Relaxed crystal structures

MoCrAlB2 (Cmcm), relaxed in r2SCAN:
{"group": "Cmcm", "cell": {"a": 3.018, "b": 11.279, "c": 6.117}, "sites": [["Al", "4a", 0, 0, 0], ["Cr", "4c", 0, 0.3522, 0.25], ["Mo", "4c", 0, 0.6439, 0.25], ["B", "8f", 0, 0.206, -0.0054]]}

WMoAlB2 (Cmcm), relaxed in r2SCAN:
{"group": "Cmcm", "cell": {"a": 3.07, "b": 11.52, "c": 6.257}, "sites": [["Al", "4a", 0, 0, 0], ["W", "4c", 0, 0.3553, 0.25], ["Mo", "4c", 0, 0.6427, 0.25], ["B", "8f", 0, 0.2063, -0.0003]]}

MoTcAlB2 (Cmcm), relaxed in r2SCAN:
{"group": "Cmcm", "cell": {"a": 3.034, "b": 11.387, "c": 6.217}, "sites": [["Al", "4a", 0, 0, 0], ["Tc", "4c", 0, 0.3578, 0.25], ["Mo", "4c", 0, 0.6432, 0.25], ["B", "8f", 0, 0.206, -0.0016]]}

VCrAlB2 (Cmcm), relaxed in r2SCAN:
{"group": "Cmcm", "cell": {"a": 2.965, "b": 11.099, "c": 6.016}, "sites": [["Al", "4a", 0, 0, 0], ["Cr", "4c", 0, 0.3517, 0.25], ["V", "4c", 0, 0.6454, 0.25], ["B", "8f", 0, 0.2071, -0.002]]}

VCrAlB2 (Cmcm), relaxed in PBEsol:
{"group": "Cmcm", "cell": {"a": 2.946, "b": 11.071, "c": 5.913}, "sites": [["Al", "4a", 0, 0, 0], ["Cr", "4c", 0, 0.3486, 0.25], ["V", "4c", 0, 0.6452, 0.25], ["B", "8f", 0, 0.2066, -0.0023]]}

ReTcAlB2 (Cmcm), relaxed in r2SCAN:
{"group": "Cmcm", "cell": {"a": 3.034, "b": 11.491, "c": 6.03}, "sites": [["Al", "4a", 0, 0, 0], ["Tc", "4c", 0, 0.3643, 0.25], ["Re", "4c", 0, 0.6423, 0.25], ["B", "8f", 0, 0.206, 0.0003]]}

CoCuAl3 (Cmcm), relaxed in r2SCAN:
{"group": "Cmcm", "cell": {"a": 4.043, "b": 12.062, "c": 5.729}, "sites": [["Al", "4a", 0, 0, 0], ["Cu", "4c", 0, 0.4894, 0.25], ["Co", "4c", 0, 0.8441, 0.25], ["Al", "8f", 0, 0.3213, -0.0046]]}

NiCuAl3 (Cmcm), relaxed in r2SCAN:
{"group": "Cmcm", "cell": {"a": 4.037, "b": 11.951, "c": 5.822}, "sites": [["Al", "4a", 0, 0, 0], ["Cu", "4c", 0, 0.4914, 0.25], ["Ni", "4c", 0, 0.8421, 0.25], ["Al", "8f", 0, 0.3245, -0.0087]]}

NiBeAl3 (Cmcm), relaxed in r2SCAN:
{"group": "Cmcm", "cell": {"a": 3.915, "b": 11.791, "c": 5.85}, "sites": [["Al", "4a", 0, 0, 0], ["Be", "4c", 0, 0.4822, 0.25], ["Ni", "4c", 0, 0.8448, 0.25], ["Al", "8f", 0, 0.328, -0.0181]]}

CoBeAl3 (Cmcm), relaxed in r2SCAN:
{"group": "Cmcm", "cell": {"a": 3.886, "b": 11.814, "c": 5.868}, "sites": [["Al", "4a", 0, 0, 0], ["Be", "4c", 0, 0.4743, 0.25], ["Co", "4c", 0, 0.8492, 0.25], ["Al", "8f", 0, 0.3241, -0.0161]]}

PdCuAl3 (Cmcm), relaxed in r2SCAN:
{"group": "Cmcm", "cell": {"a": 4.092, "b": 12.388, "c": 6.052}, "sites": [["Al", "4a", 0, 0, 0], ["Cu", "4c", 0, 0.4942, 0.25], ["Pd", "4c", 0, 0.8401, 0.25], ["Al", "8f", 0, 0.3304, -0.0175]]}
